Relaxed structures from a DFT study of the reaction O-H* + GaEt3 → O-GaEt2* + C2H6 (first ligand exchange) on hydroxylated α-Al2O3(0001), with 15.3 bridging OH per nm²

They can include metastable forms and reference structures, such as a clean host or a free molecule. Learned potentials proposed many of the starting structures, and made any amorphous part.

A slab (Al49C6GaH36O84), relaxed in r2SCAN+rVV10 with the first 35 atoms held:
176
Lattice="12.5758 0 0 -6.2879 10.891 0 0 0 25" pbc="T T F"
Al 0.001 0 6
Al 8.085 1.556 6
Al 3.594 3.112 6
Al -0.897 4.668 6
Al 7.187 6.224 6
Al 2.696 7.78 6
Al -1.796 9.335 6
O 11.002 0.59 6.137
O 1.299 1.069 6.137
O 3.871 1.453 6.137
O 6.511 2.146 6.137
O 9.383 2.625 6.137
O -0.621 3.009 6.137
O 2.019 3.702 6.137
O 4.892 4.181 6.137
O 7.464 4.565 6.137
O -2.472 5.258 6.137
O 0.401 5.737 6.137
O 2.972 6.121 6.137
O 5.612 6.814 6.137
O -4.091 7.293 6.137
O -1.519 7.677 6.137
O 1.121 8.369 6.137
O 3.994 8.848 6.137
O 6.565 9.233 6.137
O -3.37 9.925 6.137
O -0.498 10.404 6.137
O 2.074 10.789 6.137
Al 5.391 1.038 7.002
Al 0.899 2.594 7.002
Al 8.984 4.149 7.002
Al 4.492 5.705 7.002
Al 0.001 7.261 7.002
Al -4.491 8.817 7.002
Al 3.594 10.373 7.002
Al 2.695 0.519 7.282
Al 10.78 2.075 7.281
Al 6.29 3.631 7.281
Al 1.797 5.187 7.28
Al -2.695 6.743 7.28
Al 5.391 8.299 7.282
Al 0.899 9.855 7.28
O 4.276 0.066 8.28
O 6.789 0.558 8.276
O 9.598 0.932 8.279
O -0.214 1.621 8.28
O 2.297 2.119 8.282
O 5.108 2.491 8.281
O 7.87 3.176 8.279
O 10.381 3.671 8.274
O 0.619 4.045 8.282
O 3.377 4.732 8.282
O 5.889 5.224 8.28
O 8.698 5.6 8.277
O -1.116 6.289 8.277
O 1.401 6.782 8.278
O 4.205 7.153 8.282
O 6.969 7.844 8.28
O -3.093 8.339 8.277
O -0.284 8.712 8.278
O 2.479 9.4 8.278
O 4.993 9.893 8.278
O -4.775 10.269 8.279
Al 3.597 3.111 9.148
Al -0.901 4.666 9.147
Al 2.694 7.781 9.15
Al 0.001 0 9.153
Al 8.087 1.553 9.151
Al 7.188 6.222 9.152
Al -1.797 9.335 9.151
Al 5.391 1.036 9.611
Al 0.898 2.597 9.616
Al 8.98 4.147 9.611
Al 4.491 5.706 9.611
Al -0.006 7.266 9.607
Al -4.494 8.816 9.612
Al 3.593 10.371 9.612
O 8.363 0.117 10.464
O 11.187 0.475 10.468
O 1.114 0.968 10.47
O 3.864 1.674 10.455
O 6.702 2.032 10.458
O 9.201 2.518 10.466
O -0.628 3.231 10.454
O 2.218 3.601 10.488
O 4.698 4.083 10.483
O 7.461 4.786 10.462
O -2.291 5.144 10.464
O 0.205 5.633 10.452
O 2.969 6.324 10.477
O 5.798 6.699 10.464
O 8.298 7.185 10.464
O -1.523 7.901 10.461
O 1.308 8.254 10.462
O 3.806 8.736 10.46
O 6.564 9.457 10.464
O -3.187 9.813 10.466
O -0.683 10.298 10.466
Al 2.695 0.513 11.39
Al 10.783 2.072 11.39
Al 6.3 3.624 11.388
Al 1.768 5.194 11.372
Al -2.696 6.741 11.387
Al 5.393 8.294 11.388
Al 0.903 9.85 11.39
Al 12.552 0.015 11.727
Al 8.068 1.573 11.723
Al 3.592 3.109 11.715
Al -0.925 4.686 11.717
Al 7.165 6.239 11.724
Al 2.678 7.796 11.721
Al -1.818 9.354 11.723
O 5.136 2.635 12.526
O 0.637 4.216 12.516
O 4.219 7.313 12.546
O 6.941 0.441 12.607
H 4.825 0.599 12.64
O 9.609 1.101 12.57
O -0.419 1.541 12.624
O 2.458 2.01 12.62
H 0.338 2.151 12.631
O 7.667 3.096 12.624
O -2.036 3.556 12.613
O 6.032 5.108 12.604
O 8.707 5.764 12.565
O -1.321 6.212 12.615
O 1.544 6.658 12.581
H -0.572 6.831 12.632
O 6.765 7.762 12.622
O -2.947 8.224 12.605
O -0.277 8.877 12.568
O 2.272 9.311 12.629
O 5.136 9.774 12.606
O -4.767 10.441 12.569
O -2.218 10.878 12.623
H 8.418 3.711 12.654
H 3.975 5.266 12.664
H 7.519 8.374 12.652
H 3.027 9.923 12.661
O 3.229 4.632 12.754
H 7.32 0.168 13.446
H -2.57 7.945 13.444
H 5.497 9.488 13.449
H 9.777 1.355 13.477
H 2.839 1.719 13.454
H 5.316 2.786 13.454
H -1.657 3.289 13.454
H 0.819 4.303 13.454
H 6.383 4.819 13.45
H 8.875 6 13.477
H 1.795 6.463 13.487
H 4.369 7.519 13.468
H -0.112 9.13 13.476
H -4.601 10.678 13.481
H 5.515 6.639 14.726
H -0.188 5.407 14.791
H 0.862 3.028 14.854
Ga 3.084 4.488 14.883
H 2.968 7.138 14.989
H 4.365 2.182 15.081
H 5.495 3.528 15.178
C 1.255 3.863 15.446
C 4.493 3.195 15.482
C 3.487 6.34 15.537
C 0.176 4.924 15.703
C 4.977 6.671 15.678
H 5.149 7.661 16.115
H -0.703 4.505 16.206
H 0.56 5.721 16.345
H 5.475 5.949 16.331
H 1.515 3.404 16.408
H 3.026 6.365 16.533
C 4.458 3.12 17.015
H 5.261 2.499 17.421
H 3.515 2.697 17.369
H 4.553 4.109 17.47

A slab (Al49C6GaH36O84), relaxed in r2SCAN+rVV10 with the first 35 atoms held:
176
Lattice="12.5758 0 0 -6.2879 10.891 0 0 0 25" pbc="T T F"
Al 0.001 0 6
Al 8.085 1.556 6
Al 3.594 3.112 6
Al -0.897 4.668 6
Al 7.187 6.224 6
Al 2.696 7.78 6
Al -1.796 9.335 6
O 11.002 0.59 6.137
O 1.299 1.069 6.137
O 3.871 1.453 6.137
O 6.511 2.146 6.137
O 9.383 2.625 6.137
O -0.621 3.009 6.137
O 2.019 3.702 6.137
O 4.892 4.181 6.137
O 7.464 4.565 6.137
O -2.472 5.258 6.137
O 0.401 5.737 6.137
O 2.972 6.121 6.137
O 5.612 6.814 6.137
O -4.091 7.293 6.137
O -1.519 7.677 6.137
O 1.121 8.369 6.137
O 3.994 8.848 6.137
O 6.565 9.233 6.137
O -3.37 9.925 6.137
O -0.498 10.404 6.137
O 2.074 10.789 6.137
Al 5.391 1.038 7.002
Al 0.899 2.594 7.002
Al 8.984 4.149 7.002
Al 4.492 5.705 7.002
Al 0.001 7.261 7.002
Al -4.491 8.817 7.002
Al 3.594 10.373 7.002
Al 2.695 0.518 7.282
Al 10.78 2.074 7.281
Al 6.29 3.63 7.28
Al 1.797 5.187 7.28
Al -2.695 6.743 7.28
Al 5.391 8.299 7.281
Al 0.899 9.855 7.28
O 4.276 0.066 8.279
O 6.789 0.559 8.277
O 9.599 0.932 8.278
O -0.216 1.622 8.28
O 2.297 2.12 8.284
O 5.108 2.492 8.279
O 7.869 3.176 8.28
O 10.382 3.67 8.278
O 0.617 4.044 8.283
O 3.377 4.732 8.282
O 5.888 5.224 8.28
O 8.699 5.599 8.277
O -1.115 6.289 8.277
O 1.4 6.78 8.278
O 4.205 7.154 8.28
O 6.97 7.844 8.278
O -3.093 8.338 8.276
O -0.284 8.712 8.277
O 2.48 9.401 8.278
O 4.993 9.894 8.278
O -4.775 10.268 8.277
Al 3.599 3.112 9.148
Al -0.9 4.667 9.148
Al 2.694 7.78 9.148
Al 0.002 0 9.153
Al 8.088 1.553 9.152
Al 7.188 6.222 9.15
Al -1.797 9.334 9.15
Al 5.391 1.036 9.61
Al 0.898 2.596 9.616
Al 8.978 4.148 9.612
Al 4.492 5.706 9.611
Al -0.006 7.266 9.607
Al -4.495 8.816 9.611
Al 3.593 10.371 9.612
O 8.361 0.12 10.461
O 11.186 0.476 10.469
O 1.111 0.962 10.46
O 3.867 1.678 10.454
O 6.695 2.033 10.466
O 9.199 2.518 10.466
O -0.619 3.233 10.469
O 2.206 3.61 10.493
O 4.693 4.079 10.484
O 7.459 4.786 10.459
O -2.291 5.143 10.466
O 0.203 5.631 10.454
O 2.973 6.326 10.475
O 5.798 6.704 10.46
O 8.299 7.185 10.464
O -1.522 7.899 10.462
O 1.309 8.257 10.455
O 3.809 8.736 10.463
O 6.564 9.455 10.465
O -3.187 9.811 10.463
O -0.683 10.296 10.462
Al 2.695 0.511 11.384
Al 10.781 2.069 11.392
Al 6.296 3.626 11.396
Al 1.764 5.2 11.376
Al -2.696 6.74 11.389
Al 5.395 8.293 11.392
Al 0.901 9.85 11.385
Al 12.555 0.016 11.727
Al 8.065 1.574 11.724
Al 3.582 3.111 11.715
Al -0.929 4.684 11.72
Al 7.166 6.24 11.719
Al 2.681 7.797 11.716
Al -1.817 9.353 11.721
O 6.937 0.44 12.604
H 4.816 0.603 12.644
O 9.605 1.096 12.569
O -0.421 1.54 12.627
O 2.429 2.004 12.56
H 0.337 2.149 12.646
O 5.114 2.645 12.567
O 7.658 3.092 12.627
O -2.042 3.552 12.614
O 0.622 4.238 12.589
O 6.021 5.113 12.57
H 3.984 5.26 12.646
O 8.704 5.762 12.564
O -1.321 6.209 12.623
O 1.542 6.664 12.558
H -0.575 6.833 12.632
O 4.215 7.313 12.568
O 6.763 7.757 12.628
O -2.946 8.222 12.604
O -0.276 8.875 12.566
O 2.274 9.318 12.615
O 5.138 9.774 12.607
H 3.025 9.935 12.647
O -4.767 10.436 12.569
O -2.221 10.876 12.614
H 8.402 3.716 12.665
O 3.226 4.641 12.75
H 7.517 8.371 12.656
H 7.311 0.168 13.445
H 2.711 1.768 13.446
H -1.652 3.27 13.445
H -2.571 7.946 13.444
H 5.509 9.495 13.448
H 9.77 1.347 13.478
H 5.294 2.862 13.483
H 0.697 4.564 13.488
H 6.292 4.888 13.462
H 8.863 5.996 13.477
H 1.773 6.45 13.468
H 4.361 7.552 13.484
H -0.112 9.129 13.474
H -4.584 10.67 13.479
H 2.464 8.025 14.674
H 3.812 1.362 14.84
H 1.457 2.533 14.851
Ga 3.086 4.577 14.878
H 5.377 5.795 15.069
H 0.876 6.114 15.144
H 5.636 4.057 15.174
C 2.292 2.845 15.487
C 4.966 4.87 15.488
C 1.901 6.08 15.537
C 2.482 7.496 15.63
C 3.266 1.686 15.734
H 3.522 7.475 15.972
H 2.768 0.795 16.131
H 1.929 8.122 16.338
H 1.83 3.113 16.445
H 4.033 1.97 16.459
H 1.765 5.693 16.557
C 4.981 4.945 17.02
H 5.986 5.102 17.424
H 4.357 5.765 17.386
H 4.593 4.029 17.472

A slab (Al49C6GaH36O84), relaxed in r2SCAN+rVV10 with the first 35 atoms held:
176
Lattice="12.5758 0 0 -6.2879 10.891 0 0 0 25" pbc="T T F"
Al 0.001 0 6
Al 8.085 1.556 6
Al 3.594 3.112 6
Al -0.897 4.668 6
Al 7.187 6.224 6
Al 2.696 7.78 6
Al -1.796 9.335 6
O 11.002 0.59 6.137
O 1.299 1.069 6.137
O 3.871 1.453 6.137
O 6.511 2.146 6.137
O 9.383 2.625 6.137
O -0.621 3.009 6.137
O 2.019 3.702 6.137
O 4.892 4.181 6.137
O 7.464 4.565 6.137
O -2.472 5.258 6.137
O 0.401 5.737 6.137
O 2.972 6.121 6.137
O 5.612 6.814 6.137
O -4.091 7.293 6.137
O -1.519 7.677 6.137
O 1.121 8.369 6.137
O 3.994 8.848 6.137
O 6.565 9.233 6.137
O -3.37 9.925 6.137
O -0.498 10.404 6.137
O 2.074 10.789 6.137
Al 5.391 1.038 7.002
Al 0.899 2.594 7.002
Al 8.984 4.149 7.002
Al 4.492 5.705 7.002
Al 0.001 7.261 7.002
Al -4.491 8.817 7.002
Al 3.594 10.373 7.002
Al 2.696 0.52 7.28
Al 10.78 2.075 7.28
Al 6.288 3.631 7.281
Al 1.797 5.186 7.282
Al -2.695 6.741 7.28
Al 5.391 8.299 7.281
Al 0.9 9.855 7.28
O 4.279 0.064 8.28
O 6.789 0.558 8.279
O 9.599 0.933 8.277
O -0.214 1.624 8.28
O 2.299 2.117 8.276
O 5.107 2.488 8.278
O 7.868 3.175 8.281
O 10.381 3.669 8.277
O 0.614 4.05 8.282
O 3.375 4.735 8.285
O 5.888 5.225 8.274
O 8.698 5.599 8.277
O -1.113 6.288 8.283
O 1.398 6.784 8.282
O 4.203 7.154 8.281
O 6.97 7.846 8.276
O -3.09 8.336 8.276
O -0.282 8.711 8.283
O 2.476 9.401 8.281
O 4.994 9.898 8.276
O -4.772 10.269 8.275
Al 7.183 6.221 9.148
Al -1.797 9.333 9.147
Al 0.007 0.003 9.152
Al 8.087 1.555 9.152
Al 3.596 3.109 9.153
Al -0.902 4.664 9.152
Al 2.695 7.781 9.151
Al 5.389 1.036 9.613
Al 0.897 2.596 9.614
Al 8.975 4.147 9.612
Al 4.485 5.705 9.615
Al -0.003 7.263 9.608
Al -4.492 8.819 9.606
Al 3.601 10.379 9.607
O 3.819 8.744 10.449
O 8.366 0.124 10.456
O 11.191 0.485 10.466
O 1.118 0.966 10.463
O 3.873 1.675 10.463
O 6.694 2.029 10.472
O 9.197 2.52 10.469
O -0.62 3.242 10.465
O 2.201 3.59 10.468
O 4.705 4.074 10.464
O 7.454 4.784 10.461
O -2.29 5.144 10.462
O 0.215 5.655 10.49
O 2.956 6.347 10.484
O 5.799 6.703 10.452
O 8.291 7.184 10.454
O -1.525 7.89 10.47
O 1.307 8.249 10.486
O 6.572 9.463 10.454
O -3.179 9.814 10.457
O -0.675 10.288 10.471
Al 2.705 0.516 11.389
Al 10.783 2.078 11.394
Al 6.286 3.626 11.395
Al 1.795 5.178 11.401
Al -2.729 6.727 11.379
Al 5.416 8.31 11.38
Al 0.922 9.857 11.37
Al -0.013 0.03 11.726
Al 8.062 1.575 11.727
Al 3.57 3.14 11.724
Al -0.921 4.693 11.725
Al 7.144 6.24 11.72
Al 2.742 7.808 11.722
Al -1.815 9.342 11.709
O 4.267 7.324 12.519
O 6.935 0.42 12.603
O 9.603 1.099 12.57
O -0.419 1.55 12.625
O 2.453 1.995 12.599
O 5.104 2.659 12.575
O 7.653 3.091 12.63
O -2.044 3.559 12.608
O 0.621 4.272 12.574
O 3.156 4.673 12.605
O 6.021 5.11 12.605
O 8.676 5.756 12.557
O -1.401 6.186 12.643
O 6.776 7.772 12.613
O -2.964 8.229 12.58
H 7.538 8.376 12.633
O -0.261 8.813 12.582
O 2.297 9.333 12.595
O 5.146 9.788 12.59
H 3.037 9.964 12.633
O -4.759 10.44 12.563
O -2.201 10.856 12.626
H 4.832 0.589 12.656
H 0.332 2.165 12.669
H 8.403 3.71 12.657
H 3.905 5.29 12.651
H -0.795 6.929 12.717
H 0.832 7.33 12.735
O 1.615 6.749 12.781
H 7.309 0.156 13.447
H 2.819 1.724 13.444
H -1.663 3.292 13.449
H 5.477 9.5 13.444
H 9.773 1.335 13.482
H 5.258 2.915 13.484
H 0.775 4.569 13.477
H 6.389 4.852 13.453
H 8.874 5.975 13.467
H 4.429 7.458 13.452
H -2.704 8.018 13.479
H -0.161 9.143 13.48
H -4.598 10.671 13.477
H 1.971 3.285 14.645
H 4.371 6.123 14.802
H -1.194 7.565 14.813
H 3.99 8.795 14.847
H 1.024 9.063 14.879
Ga 1.808 6.598 14.967
H -0.086 4.739 15.153
C 3.733 6.701 15.478
C 0.773 8.217 15.53
C 1.742 3.647 15.648
C 0.901 4.924 15.596
C -0.737 8.019 15.697
C 4.25 8.133 15.68
H 5.336 8.181 15.826
H -1.277 8.948 15.917
H 2.699 3.833 16.144
H 1.245 2.838 16.194
H 3.793 6.166 16.433
H -0.943 7.328 16.518
H 1.199 8.498 16.502
H 0.663 5.237 16.623
H 3.788 8.587 16.56

A slab (Al49C6GaH36O84), relaxed in r2SCAN+rVV10 with the first 35 atoms held:
176
Lattice="12.5758 0 0 -6.2879 10.891 0 0 0 25" pbc="T T F"
Al 0.001 0 6
Al 8.085 1.556 6
Al 3.594 3.112 6
Al -0.897 4.668 6
Al 7.187 6.224 6
Al 2.696 7.78 6
Al -1.796 9.335 6
O 11.002 0.59 6.137
O 1.299 1.069 6.137
O 3.871 1.453 6.137
O 6.511 2.146 6.137
O 9.383 2.625 6.137
O -0.621 3.009 6.137
O 2.019 3.702 6.137
O 4.892 4.181 6.137
O 7.464 4.565 6.137
O -2.472 5.258 6.137
O 0.401 5.737 6.137
O 2.972 6.121 6.137
O 5.612 6.814 6.137
O -4.091 7.293 6.137
O -1.519 7.677 6.137
O 1.121 8.369 6.137
O 3.994 8.848 6.137
O 6.565 9.233 6.137
O -3.37 9.925 6.137
O -0.498 10.404 6.137
O 2.074 10.788 6.137
Al 5.39 1.038 7.002
Al 0.899 2.594 7.002
Al 8.984 4.149 7.002
Al 4.492 5.705 7.002
Al 0.001 7.261 7.002
Al -4.49 8.817 7.002
Al 3.594 10.373 7.002
Al 2.695 0.519 7.28
Al 10.78 2.075 7.282
Al 6.289 3.631 7.28
Al 1.797 5.186 7.282
Al -2.694 6.742 7.281
Al 5.392 8.299 7.281
Al 0.899 9.854 7.28
O 4.274 0.066 8.277
O 6.79 0.558 8.278
O 9.595 0.93 8.282
O -0.217 1.621 8.28
O 2.297 2.116 8.277
O 5.106 2.489 8.278
O 7.868 3.177 8.278
O 10.382 3.67 8.278
O 0.615 4.046 8.279
O 3.377 4.734 8.28
O 5.891 5.226 8.276
O 8.7 5.6 8.278
O -1.113 6.289 8.28
O 1.399 6.786 8.283
O 4.209 7.159 8.281
O 6.972 7.844 8.279
O -3.093 8.338 8.275
O -0.279 8.712 8.283
O 2.479 9.4 8.282
O 4.991 9.892 8.28
O -4.776 10.268 8.277
Al 8.083 1.557 9.15
Al 2.699 7.778 9.148
Al -1.798 9.333 9.147
Al 3.593 3.111 9.151
Al -0.897 4.668 9.153
Al 7.189 6.221 9.151
Al -6.286 10.889 9.152
Al 5.383 1.042 9.607
Al 0.896 2.593 9.612
Al 8.982 4.148 9.612
Al 4.493 5.703 9.611
Al 0 7.265 9.616
Al -4.494 8.815 9.611
Al 3.592 10.374 9.611
O 8.358 0.101 10.477
O 11.188 0.476 10.464
O 1.113 0.962 10.464
O 3.867 1.678 10.461
O 6.697 2.031 10.462
O 9.196 2.513 10.46
O -0.622 3.233 10.464
O 2.203 3.59 10.467
O 4.707 4.075 10.465
O 7.464 4.785 10.464
O -2.287 5.143 10.468
O 0.216 5.636 10.47
O 2.966 6.342 10.455
O 5.804 6.7 10.458
O 8.302 7.186 10.466
O -1.525 7.899 10.455
O 1.32 8.268 10.489
O 3.799 8.75 10.483
O 6.563 9.454 10.462
O -3.189 9.811 10.465
O -0.693 10.301 10.452
Al 2.694 0.517 11.387
Al 10.783 2.07 11.388
Al 6.292 3.626 11.39
Al 1.797 5.181 11.39
Al -2.691 6.74 11.39
Al 5.402 8.292 11.387
Al 0.869 9.862 11.373
Al 12.555 0.016 11.724
Al 8.068 1.572 11.721
Al 3.572 3.13 11.723
Al -0.922 4.683 11.727
Al 7.17 6.24 11.723
Al 2.694 7.776 11.716
Al -1.823 9.354 11.718
O 9.61 1.09 12.546
O 4.239 7.303 12.525
O -0.261 8.884 12.518
O 6.934 0.435 12.582
H 4.818 0.608 12.632
O -0.421 1.538 12.622
O 2.444 2 12.605
O 5.113 2.654 12.568
O 7.662 3.088 12.628
O -2.049 3.55 12.606
O 0.623 4.217 12.57
O 3.172 4.655 12.623
O 6.043 5.108 12.607
H 3.927 5.267 12.639
O 8.71 5.767 12.568
O -1.318 6.209 12.624
O 1.561 6.678 12.621
H -0.561 6.819 12.634
O 6.769 7.763 12.624
O -2.934 8.223 12.613
O 5.134 9.775 12.603
O -4.767 10.432 12.565
O -2.219 10.879 12.615
H 0.333 2.15 12.653
H 8.416 3.7 12.66
H 7.521 8.378 12.654
H 3.078 9.934 12.664
O 2.332 9.3 12.755
H 2.822 1.721 13.442
H -1.688 3.264 13.448
H 6.421 4.836 13.446
H 5.485 9.486 13.45
H 7.185 0.24 13.488
H 9.758 1.296 13.469
H 5.276 2.908 13.476
H 0.786 4.458 13.481
H 8.876 6.017 13.476
H 1.943 6.386 13.453
H 4.417 7.453 13.454
H -2.555 7.955 13.454
H -0.082 8.98 13.456
H -4.601 10.67 13.477
H 10.922 0.416 14.724
H -1.062 10.112 14.793
H -0.041 7.719 14.863
Ga 2.195 9.158 14.885
H 8.378 0.915 14.993
H 3.461 6.844 15.074
H 4.601 8.181 15.174
C 8.895 0.116 15.539
C 3.596 7.854 15.479
C 0.361 8.552 15.452
C 10.387 0.442 15.678
C -0.705 9.627 15.707
H 10.563 1.429 16.122
H -1.59 9.221 16.21
H -0.311 10.42 16.347
H 4.597 10.605 16.324
H 0.616 8.092 16.416
H 8.436 0.141 16.536
C 3.564 7.773 17.011
H 4.361 7.141 17.413
H 2.617 7.36 17.366
H 3.672 8.759 17.471

A slab (Al49C4GaH30O84), relaxed in r2SCAN+rVV10 with the first 35 atoms held:
168
Lattice="12.5758 0 0 -6.2879 10.891 0 0 0 25" pbc="T T F"
Al 0.001 0 6
Al 8.085 1.556 6
Al 3.594 3.112 6
Al -0.897 4.668 6
Al 7.187 6.224 6
Al 2.696 7.78 6
Al -1.796 9.335 6
O 11.002 0.59 6.137
O 1.299 1.069 6.137
O 3.871 1.453 6.137
O 6.511 2.146 6.137
O 9.383 2.625 6.137
O -0.621 3.009 6.137
O 2.019 3.702 6.137
O 4.892 4.181 6.137
O 7.464 4.565 6.137
O -2.472 5.258 6.137
O 0.401 5.737 6.137
O 2.972 6.121 6.137
O 5.612 6.814 6.137
O -4.091 7.293 6.137
O -1.519 7.677 6.137
O 1.121 8.369 6.137
O 3.994 8.848 6.137
O 6.565 9.233 6.137
O -3.37 9.925 6.137
O -0.498 10.404 6.137
O 2.074 10.789 6.137
Al 5.391 1.038 7.002
Al 0.899 2.594 7.002
Al 8.984 4.149 7.002
Al 4.492 5.705 7.002
Al 0.001 7.261 7.002
Al -4.491 8.817 7.002
Al 3.594 10.373 7.002
Al 2.695 0.518 7.28
Al 10.779 2.074 7.281
Al 6.29 3.63 7.279
Al 1.796 5.191 7.281
Al -2.694 6.743 7.28
Al 5.389 8.298 7.281
Al 0.9 9.853 7.282
O 4.272 0.068 8.283
O 6.786 0.559 8.279
O 9.598 0.933 8.279
O -0.217 1.624 8.286
O 2.295 2.116 8.282
O 5.103 2.486 8.277
O 7.871 3.174 8.281
O 10.388 3.666 8.281
O 0.612 4.042 8.281
O 3.374 4.733 8.277
O 5.893 5.225 8.273
O 8.703 5.597 8.277
O -1.113 6.29 8.281
O 1.399 6.784 8.281
O 4.211 7.157 8.276
O 6.972 7.843 8.279
O -3.094 8.34 8.276
O -0.285 8.715 8.276
O 2.48 9.402 8.28
O 4.992 9.894 8.277
O -4.777 10.27 8.28
Al 3.594 3.116 9.138
Al 7.191 6.219 9.148
Al 6.284 10.889 9.149
Al 8.086 1.55 9.153
Al -0.897 4.67 9.15
Al 2.7 7.785 9.168
Al -1.795 9.332 9.152
Al 5.385 1.038 9.612
Al 0.896 2.595 9.61
Al 8.984 4.142 9.611
Al 4.497 5.71 9.602
Al 0.002 7.266 9.615
Al -4.497 8.814 9.609
Al 3.586 10.367 9.616
O 4.714 4.068 10.44
O 2.983 6.359 10.44
O 8.357 0.123 10.465
O 11.182 0.474 10.471
O 1.102 0.963 10.473
O 3.851 1.682 10.469
O 6.692 2.033 10.467
O 9.202 2.517 10.472
O -0.601 3.223 10.503
O 2.181 3.602 10.483
O 7.467 4.784 10.46
O -2.281 5.131 10.459
O 0.22 5.617 10.468
O 5.804 6.694 10.46
O 8.302 7.184 10.46
O -1.525 7.906 10.453
O 1.304 8.266 10.463
O 3.802 8.745 10.474
O 6.556 9.447 10.461
O -3.194 9.814 10.465
O -0.694 10.304 10.47
Al 2.678 0.515 11.372
Al 10.782 2.064 11.402
Al 6.293 3.626 11.384
Al 1.83 5.26 11.371
Al -2.69 6.738 11.371
Al 5.378 8.276 11.389
Al 0.898 9.853 11.39
Al 8.062 1.572 11.726
Al 3.586 3.141 11.689
Al -0.904 4.677 11.72
Al 7.172 6.237 11.719
Al -1.828 9.37 11.728
Al 6.242 10.865 11.718
Al 2.647 7.785 11.779
O 3.196 4.658 12.547
O 4.226 7.306 12.55
O 4.036 0.017 12.619
O 6.926 0.449 12.602
O 9.604 1.103 12.575
O 2.372 2.077 12.62
O 5.098 2.651 12.567
O 7.66 3.095 12.626
O -2.014 3.55 12.62
O 6.045 5.103 12.603
H 3.914 5.308 12.616
O 8.716 5.762 12.562
O -1.307 6.223 12.56
O 1.572 6.646 12.613
H -0.576 6.866 12.558
O 6.769 7.755 12.622
O -2.945 8.225 12.608
H 7.528 8.361 12.639
O -0.286 8.888 12.557
O 2.26 9.329 12.64
O 5.125 9.75 12.609
O -4.771 10.449 12.555
H 4.794 0.627 12.652
O -0.439 1.482 12.658
H 0.411 1.937 12.679
H 8.406 3.718 12.652
H 3.019 9.936 12.66
O 0.623 4.356 12.785
H 1.079 3.509 12.91
H 7.285 0.165 13.446
H 6.429 4.824 13.437
H -2.56 7.942 13.442
H 9.761 1.348 13.486
H 2.749 1.784 13.456
H 5.244 2.938 13.469
H -1.643 3.293 13.468
H 8.877 6.022 13.47
H 4.391 7.466 13.479
H -0.079 9.047 13.478
H 5.486 9.466 13.452
H -4.571 10.592 13.478
Ga 1.226 5.784 14.218
H 4.431 5.677 14.695
H -1.838 5.157 14.837
H -0.745 7.401 14.793
H 2.745 3.872 15.006
C -0.254 6.565 15.298
C 2.536 4.87 15.401
C 3.85 5.623 15.618
C -1.295 5.523 15.713
H 3.679 6.649 15.961
H -0.83 4.659 16.197
H 0.225 6.977 16.196
H 2.033 4.734 16.366
H 4.485 5.146 16.372
H -2.033 5.919 16.419
